Relaxed structures from a DFT study of the gas-phase abstraction Ru(chd)(CO)3 + H → Ru(cyclo[CH2CHCHCHCHCH])(CO)3 + H2; chd: 1,3-cyclohexadiene

They can include metastable forms and fragments. Learned potentials proposed many of the starting structures.

The reactants' complex (9 C, 9 H, 3 O and 1 Ru atoms, doublet), relaxed in ωB97X-D3(BJ):
22
pbc="F F F"
Ru -1.21 -0.191 0.894
C -0.094 -0.589 -1.925
H -0.739 -1.054 -2.676
C 0.09 -1.283 -0.651
H -0.232 -2.325 -0.591
C 0.926 -0.745 0.335
H 1.292 -1.425 1.111
C 1.873 0.382 -0.035
H 2.13 0.986 0.849
H 2.812 -0.106 -0.358
C 1.368 1.293 -1.163
H 2.22 1.797 -1.648
H 0.74 2.099 -0.74
C 0.535 0.578 -2.19
H 0.379 1.068 -3.156
C -0.497 0.479 2.501
O -0.035 0.908 3.455
C -2.948 0.615 0.996
O -3.942 1.168 1.106
C -1.754 -1.958 1.584
O -2.09 -2.961 2.013
H -0.823 1.264 0.288
